Relaxed structures: Cmcm TaB(010) on Fm-3m SrTe(100)

9 cells of TaB(010) on 4 of SrTe(100), with [100] along [011]; the film is strained by −0.1% and −3.8% in the plane and +1.2% along its normal. The learned potential PET-MAD placed the film on the substrate, for up to three pairs of terminations. DFT then relaxed up to 6 Å on each side of the interface, with the rest of the substrate held and the rest of the film rigid, and the same atoms of each slab alone.

The interface (54 B, 24 Sr, 54 Ta and 24 Te atoms), relaxed in r2SCAN+rVV10:
156
Lattice="9.446 0 0 0 9.446 0 0 0 44.8" pbc="T T F"
Te 0.004 0.004 7.007
Te 4.727 0.004 7.007
Te 0.004 4.727 7.007
Te 4.727 4.727 7.007
Sr 2.368 2.364 7.134
Sr 7.091 2.364 7.134
Sr 2.368 7.087 7.134
Sr 7.091 7.087 7.134
Sr 0.007 0.005 10.349
Sr 4.73 0.005 10.349
Sr 0.007 4.728 10.349
Sr 4.73 4.728 10.349
Te 2.365 2.365 10.392
Te 7.088 2.365 10.392
Te 2.365 7.089 10.392
Te 7.088 7.089 10.392
Te 0 0 13.699
Te 4.723 0 13.699
Sr 2.361 2.361 13.699
Sr 7.085 2.361 13.699
Te 0 4.723 13.699
Te 4.723 4.723 13.699
Sr 2.361 7.085 13.699
Sr 7.085 7.085 13.699
Sr 0 0 17.039
Sr 4.723 0 17.039
Te 2.361 2.361 17.039
Te 7.085 2.361 17.039
Sr 0 4.723 17.039
Sr 4.723 4.723 17.039
Te 2.361 7.085 17.039
Te 7.085 7.085 17.039
Te 4.718 0.01 20.347
Te 4.72 4.704 20.349
Sr 7.095 7.08 20.294
Te 0.026 0.007 20.351
Sr 2.37 2.358 20.359
Sr 7.098 2.357 20.418
Te 0.025 4.707 20.352
Sr 2.373 7.079 20.421
Te 7.097 7.08 23.531
Sr 4.853 4.805 23.594
Sr 9.359 4.821 23.604
Sr 4.845 9.346 23.589
Sr 9.366 9.329 23.599
Te 7.115 2.349 23.871
Te 2.39 7.072 23.894
Te 2.389 2.349 24.377
Ta 7.124 7.068 26.381
Ta 7.12 0.84 26.48
Ta 7.12 3.853 26.482
Ta 0.893 7.068 26.492
Ta 3.9 7.069 26.491
Ta 0.887 0.833 26.59
Ta 3.912 0.833 26.591
Ta 0.887 3.858 26.591
Ta 3.911 3.858 26.591
B 5.542 2.346 27.345
B 8.701 2.346 27.343
B 5.54 5.488 27.258
B 8.703 5.487 27.258
B 5.541 8.65 27.259
B 8.702 8.65 27.258
B 2.398 5.479 27.351
B 2.398 8.658 27.351
B 2.399 2.345 27.501
B 5.556 7.068 28.2
B 8.687 7.069 28.202
B 5.558 0.76 28.271
B 8.686 0.76 28.269
B 5.557 3.931 28.271
B 8.686 3.931 28.27
B 2.397 7.068 28.31
B 2.399 0.763 28.392
B 2.399 3.928 28.393
Ta 7.122 5.506 29.044
Ta 7.122 8.631 29.044
Ta 0.795 2.345 29.129
Ta 4.002 2.345 29.129
Ta 7.122 2.346 29.086
Ta 0.802 5.506 29.08
Ta 3.995 5.506 29.08
Ta 0.802 8.631 29.08
Ta 3.995 8.631 29.08
Ta 2.399 0.764 30.946
Ta 5.553 0.764 30.942
Ta 8.69 0.764 30.942
Ta 2.399 3.926 30.946
Ta 5.553 3.926 30.942
Ta 8.69 3.926 30.942
Ta 2.399 7.068 30.937
Ta 5.555 7.068 30.936
Ta 8.688 7.068 30.936
B 0.824 2.345 31.688
B 3.973 2.345 31.688
B 7.122 2.345 31.688
B 0.824 5.494 31.688
B 3.973 5.494 31.688
B 7.122 5.494 31.688
B 0.824 8.643 31.688
B 3.973 8.643 31.688
B 7.122 8.643 31.688
B 0.824 0.771 32.726
B 3.973 0.771 32.726
B 7.122 0.771 32.726
B 0.824 3.92 32.726
B 3.973 3.92 32.726
B 7.122 3.92 32.726
B 0.824 7.069 32.726
B 3.973 7.069 32.726
B 7.122 7.069 32.726
Ta 2.399 2.346 33.478
Ta 5.548 2.346 33.478
Ta 8.696 2.346 33.478
Ta 2.399 5.495 33.478
Ta 5.548 5.495 33.478
Ta 8.696 5.495 33.478
Ta 2.399 8.643 33.478
Ta 5.548 8.643 33.478
Ta 8.696 8.643 33.478
Ta 0.824 0.77 35.292
Ta 3.973 0.77 35.292
Ta 7.122 0.77 35.292
Ta 0.824 3.919 35.292
Ta 3.973 3.919 35.292
Ta 7.122 3.919 35.292
Ta 0.824 7.068 35.292
Ta 3.973 7.068 35.292
Ta 7.122 7.068 35.292
B 2.398 2.346 36.069
B 5.547 2.346 36.069
B 8.695 2.346 36.069
B 2.398 5.495 36.069
B 5.547 5.495 36.069
B 8.695 5.495 36.069
B 2.398 8.644 36.069
B 5.547 8.644 36.069
B 8.695 8.644 36.069
B 2.399 0.77 37.024
B 5.547 0.77 37.024
B 8.696 0.77 37.024
B 2.399 3.918 37.024
B 5.547 3.918 37.024
B 8.696 3.918 37.024
B 2.399 7.067 37.024
B 5.547 7.067 37.024
B 8.696 7.067 37.024
Ta 0.824 2.344 37.831
Ta 3.972 2.344 37.831
Ta 7.121 2.344 37.831
Ta 0.824 5.492 37.831
Ta 3.972 5.492 37.831
Ta 7.121 5.492 37.831
Ta 0.824 8.641 37.831
Ta 3.972 8.641 37.831
Ta 7.121 8.641 37.831

The strained slab of Cmcm TaB(010) alone (54 B and 54 Ta atoms), relaxed in r2SCAN+rVV10:
108
Lattice="9.446 0 0 0 9.446 0 0 0 25.6" pbc="T T F"
Ta 0.827 0.77 7.126
Ta 3.975 0.77 7.126
Ta 7.124 0.77 7.126
Ta 0.827 3.919 7.126
Ta 3.975 3.919 7.126
Ta 7.124 3.919 7.126
Ta 0.827 7.068 7.126
Ta 3.975 7.068 7.126
Ta 7.124 7.068 7.126
B 2.401 2.345 7.912
B 5.55 2.345 7.912
B 8.698 2.345 7.912
B 2.401 5.493 7.912
B 5.55 5.493 7.912
B 8.698 5.493 7.912
B 2.401 8.642 7.912
B 5.55 8.642 7.912
B 8.698 8.642 7.912
B 2.401 0.77 8.87
B 5.549 0.77 8.87
B 8.698 0.77 8.87
B 2.401 3.919 8.87
B 5.549 3.919 8.87
B 8.698 3.919 8.87
B 2.401 7.068 8.87
B 5.55 7.068 8.87
B 8.698 7.068 8.87
Ta 0.827 2.345 9.674
Ta 3.975 2.345 9.674
Ta 7.124 2.345 9.674
Ta 0.827 5.493 9.674
Ta 3.975 5.493 9.674
Ta 7.124 5.493 9.674
Ta 0.827 8.642 9.674
Ta 3.975 8.642 9.674
Ta 7.124 8.642 9.674
Ta 2.401 0.77 11.539
Ta 5.55 0.77 11.539
Ta 8.698 0.77 11.539
Ta 2.401 3.919 11.539
Ta 5.55 3.919 11.539
Ta 8.698 3.919 11.539
Ta 2.401 7.068 11.539
Ta 5.55 7.068 11.539
Ta 8.698 7.068 11.539
B 0.826 2.345 12.283
B 3.975 2.345 12.283
B 7.124 2.345 12.283
B 0.826 5.493 12.283
B 3.975 5.493 12.283
B 7.124 5.493 12.283
B 0.826 8.642 12.283
B 3.975 8.642 12.283
B 7.124 8.642 12.283
B 0.827 0.771 13.32
B 3.975 0.771 13.32
B 7.124 0.771 13.32
B 0.827 3.919 13.32
B 3.975 3.919 13.32
B 7.124 3.919 13.32
B 0.827 7.068 13.32
B 3.975 7.068 13.32
B 7.124 7.068 13.32
Ta 2.401 2.345 14.072
Ta 5.55 2.345 14.072
Ta 8.698 2.345 14.072
Ta 2.401 5.494 14.072
Ta 5.55 5.494 14.072
Ta 8.698 5.494 14.072
Ta 2.401 8.643 14.072
Ta 5.55 8.643 14.072
Ta 8.698 8.643 14.072
Ta 0.826 0.77 15.886
Ta 3.975 0.77 15.886
Ta 7.124 0.77 15.886
Ta 0.826 3.918 15.886
Ta 3.975 3.918 15.886
Ta 7.124 3.918 15.886
Ta 0.826 7.067 15.886
Ta 3.975 7.067 15.886
Ta 7.124 7.067 15.886
B 2.4 2.346 16.663
B 5.549 2.346 16.663
B 8.697 2.346 16.663
B 2.4 5.494 16.663
B 5.549 5.494 16.663
B 8.697 5.494 16.663
B 2.4 8.643 16.663
B 5.549 8.643 16.663
B 8.697 8.643 16.663
B 2.401 0.769 17.618
B 5.55 0.769 17.618
B 8.698 0.769 17.618
B 2.401 3.918 17.618
B 5.55 3.918 17.618
B 8.698 3.918 17.618
B 2.401 7.066 17.618
B 5.55 7.066 17.618
B 8.698 7.066 17.618
Ta 0.826 2.343 18.425
Ta 3.974 2.343 18.425
Ta 7.123 2.343 18.425
Ta 0.826 5.492 18.425
Ta 3.974 5.492 18.425
Ta 7.123 5.492 18.425
Ta 0.826 8.64 18.425
Ta 3.974 8.64 18.425
Ta 7.123 8.64 18.425

The interface (54 B, 24 Sr, 54 Ta and 24 Te atoms), relaxed in r2SCAN+rVV10:
156
Lattice="9.446 0 0 0 9.446 0 0 0 44.8" pbc="T T F"
Te 0.004 0.004 6.866
Te 4.727 0.004 6.866
Te 0.004 4.727 6.866
Te 4.727 4.727 6.866
Sr 2.368 2.364 6.992
Sr 7.091 2.364 6.992
Sr 2.368 7.087 6.992
Sr 7.091 7.087 6.992
Sr 0.007 0.005 10.208
Sr 4.73 0.005 10.208
Sr 0.007 4.728 10.208
Sr 4.73 4.728 10.208
Te 2.365 2.365 10.251
Te 7.088 2.365 10.251
Te 2.365 7.089 10.251
Te 7.088 7.089 10.251
Te 0 0 13.558
Te 4.723 0 13.558
Sr 2.361 2.361 13.558
Sr 7.085 2.361 13.558
Te 0 4.723 13.558
Te 4.723 4.723 13.558
Sr 2.361 7.085 13.558
Sr 7.085 7.085 13.558
Sr 0 0 16.898
Sr 4.723 0 16.898
Te 2.361 2.361 16.898
Te 7.085 2.361 16.898
Sr 0 4.723 16.898
Sr 4.723 4.723 16.898
Te 2.361 7.085 16.898
Te 7.085 7.085 16.898
Te 4.718 4.719 20.142
Sr 2.366 2.365 20.219
Sr 7.069 2.365 20.22
Te 9.441 4.719 20.224
Sr 2.366 7.072 20.22
Sr 7.069 7.072 20.221
Te 4.718 9.441 20.233
Te 9.441 9.441 20.326
Sr 4.712 4.714 23.425
Te 2.412 2.421 23.528
Te 7.012 2.421 23.53
Te 2.414 7.008 23.533
Te 7.01 7.007 23.534
Sr 9.436 4.715 23.57
Sr 4.712 9.441 23.6
Sr 9.435 9.437 23.712
B 4.708 4.703 26.25
B 1.519 1.504 26.411
B 4.708 1.499 26.372
B 7.897 1.504 26.411
Ta 3.099 3.088 26.431
Ta 6.317 3.088 26.432
B 1.515 4.703 26.368
B 7.901 4.703 26.369
Ta 3.099 6.318 26.438
Ta 6.317 6.318 26.439
B 1.518 7.901 26.411
B 4.708 7.907 26.374
B 7.898 7.902 26.411
Ta 9.431 3.113 26.927
Ta 9.431 6.293 26.929
Ta 3.116 9.425 26.931
Ta 6.3 9.426 26.932
Ta 9.431 9.426 27.03
Ta 1.586 4.702 28.744
Ta 4.707 4.702 28.667
Ta 7.83 4.702 28.744
Ta 1.572 1.572 28.797
Ta 4.707 1.585 28.752
Ta 7.843 1.572 28.797
Ta 1.572 7.833 28.798
Ta 4.707 7.821 28.753
Ta 7.843 7.833 28.798
B 3.149 3.146 29.547
B 6.266 3.146 29.547
B 9.431 3.146 29.475
B 3.149 6.259 29.546
B 6.266 6.259 29.546
B 9.431 6.259 29.475
B 3.145 9.426 29.471
B 6.27 9.426 29.472
B 9.431 9.426 29.502
B 3.151 4.702 30.536
B 6.264 4.702 30.535
B 9.431 4.702 30.518
B 3.146 1.566 30.566
B 6.269 1.566 30.566
B 9.431 1.56 30.575
B 3.146 7.84 30.567
B 6.269 7.84 30.566
B 9.431 7.846 30.576
Ta 1.563 3.137 31.32
Ta 4.708 3.141 31.322
Ta 7.852 3.137 31.32
Ta 1.563 6.268 31.32
Ta 4.708 6.264 31.322
Ta 7.852 6.268 31.32
Ta 1.569 9.426 31.317
Ta 4.707 9.426 31.299
Ta 7.846 9.426 31.317
Ta 3.133 1.554 33.14
Ta 6.282 1.554 33.14
Ta 9.431 1.554 33.14
Ta 3.133 4.702 33.14
Ta 6.282 4.702 33.14
Ta 9.431 4.702 33.14
Ta 3.133 7.851 33.14
Ta 6.282 7.851 33.14
Ta 9.431 7.851 33.14
B 1.559 3.128 33.873
B 4.708 3.128 33.873
B 7.857 3.128 33.873
B 1.559 6.277 33.873
B 4.708 6.277 33.873
B 7.857 6.277 33.873
B 1.559 9.425 33.873
B 4.708 9.425 33.873
B 7.857 9.425 33.873
B 1.56 1.554 34.954
B 4.708 1.554 34.954
B 7.857 1.554 34.954
B 1.56 4.702 34.954
B 4.708 4.702 34.954
B 7.857 4.702 34.954
B 1.56 7.851 34.954
B 4.708 7.851 34.954
B 7.857 7.851 34.954
Ta 3.134 3.127 35.652
Ta 6.282 3.127 35.652
Ta 9.431 3.127 35.652
Ta 3.134 6.276 35.652
Ta 6.282 6.276 35.652
Ta 9.431 6.276 35.652
Ta 3.134 9.425 35.652
Ta 6.282 9.425 35.652
Ta 9.431 9.425 35.652
Ta 1.562 1.553 37.556
Ta 4.71 1.553 37.556
Ta 7.859 1.553 37.556
Ta 1.562 4.702 37.556
Ta 4.71 4.702 37.556
Ta 7.859 4.702 37.556
Ta 1.562 7.851 37.556
Ta 4.71 7.851 37.556
Ta 7.859 7.851 37.556
B 3.137 3.128 37.953
B 6.285 3.128 37.953
B 9.434 3.128 37.953
B 3.137 6.276 37.953
B 6.285 6.276 37.953
B 9.434 6.276 37.953
B 3.137 9.425 37.953
B 6.285 9.425 37.953
B 9.434 9.425 37.953

The strained slab of Cmcm TaB(010) alone (54 B and 54 Ta atoms), relaxed in r2SCAN+rVV10:
108
Lattice="9.446 0 0 0 9.446 0 0 0 25.6" pbc="T T F"
B 1.559 1.553 6.982
B 4.708 1.553 6.982
B 7.856 1.553 6.982
B 1.559 4.701 6.982
B 4.708 4.701 6.982
B 7.856 4.701 6.982
B 1.559 7.85 6.982
B 4.708 7.85 6.982
B 7.856 7.85 6.982
Ta 3.133 3.127 7.439
Ta 6.282 3.127 7.439
Ta 9.431 3.127 7.439
Ta 3.133 6.276 7.439
Ta 6.282 6.276 7.439
Ta 9.431 6.276 7.439
Ta 3.133 9.424 7.439
Ta 6.282 9.424 7.439
Ta 9.431 9.424 7.439
Ta 1.558 1.553 9.366
Ta 4.707 1.553 9.366
Ta 7.856 1.553 9.366
Ta 1.558 4.701 9.366
Ta 4.707 4.701 9.366
Ta 7.856 4.701 9.366
Ta 1.558 7.85 9.366
Ta 4.707 7.85 9.366
Ta 7.856 7.85 9.366
B 3.133 3.127 10.061
B 6.281 3.127 10.061
B 9.43 3.127 10.061
B 3.133 6.276 10.061
B 6.281 6.276 10.062
B 9.43 6.276 10.061
B 3.133 9.424 10.061
B 6.281 9.424 10.061
B 9.43 9.424 10.061
B 3.133 1.553 11.153
B 6.281 1.553 11.153
B 9.43 1.553 11.153
B 3.133 4.701 11.153
B 6.281 4.701 11.153
B 9.43 4.701 11.153
B 3.133 7.85 11.153
B 6.281 7.85 11.153
B 9.43 7.85 11.153
Ta 1.558 3.127 11.901
Ta 4.707 3.127 11.901
Ta 7.856 3.127 11.901
Ta 1.558 6.276 11.901
Ta 4.707 6.276 11.901
Ta 7.856 6.276 11.901
Ta 1.558 9.424 11.901
Ta 4.707 9.424 11.901
Ta 7.856 9.424 11.901
Ta 3.133 1.553 13.716
Ta 6.281 1.553 13.716
Ta 9.43 1.553 13.716
Ta 3.133 4.701 13.716
Ta 6.281 4.701 13.716
Ta 9.43 4.701 13.716
Ta 3.133 7.85 13.716
Ta 6.281 7.85 13.716
Ta 9.43 7.85 13.716
B 1.559 3.127 14.449
B 4.707 3.127 14.449
B 7.856 3.127 14.449
B 1.559 6.276 14.449
B 4.707 6.276 14.449
B 7.856 6.276 14.449
B 1.559 9.424 14.449
B 4.707 9.424 14.449
B 7.856 9.424 14.449
B 1.559 1.553 15.531
B 4.708 1.553 15.531
B 7.856 1.553 15.531
B 1.559 4.701 15.531
B 4.708 4.701 15.531
B 7.856 4.701 15.531
B 1.559 7.85 15.531
B 4.708 7.85 15.531
B 7.856 7.85 15.531
Ta 3.133 3.126 16.229
Ta 6.282 3.126 16.229
Ta 9.431 3.126 16.229
Ta 3.133 6.275 16.229
Ta 6.282 6.275 16.229
Ta 9.431 6.275 16.229
Ta 3.133 9.424 16.229
Ta 6.282 9.424 16.229
Ta 9.431 9.424 16.229
Ta 1.561 1.552 18.133
Ta 4.71 1.552 18.133
Ta 7.859 1.552 18.133
Ta 1.561 4.701 18.133
Ta 4.71 4.701 18.133
Ta 7.859 4.701 18.133
Ta 1.561 7.85 18.133
Ta 4.71 7.85 18.133
Ta 7.859 7.85 18.133
B 3.136 3.127 18.529
B 6.285 3.127 18.529
B 9.434 3.127 18.529
B 3.136 6.275 18.529
B 6.285 6.275 18.529
B 9.434 6.275 18.529
B 3.136 9.424 18.529
B 6.285 9.424 18.529
B 9.434 9.424 18.529
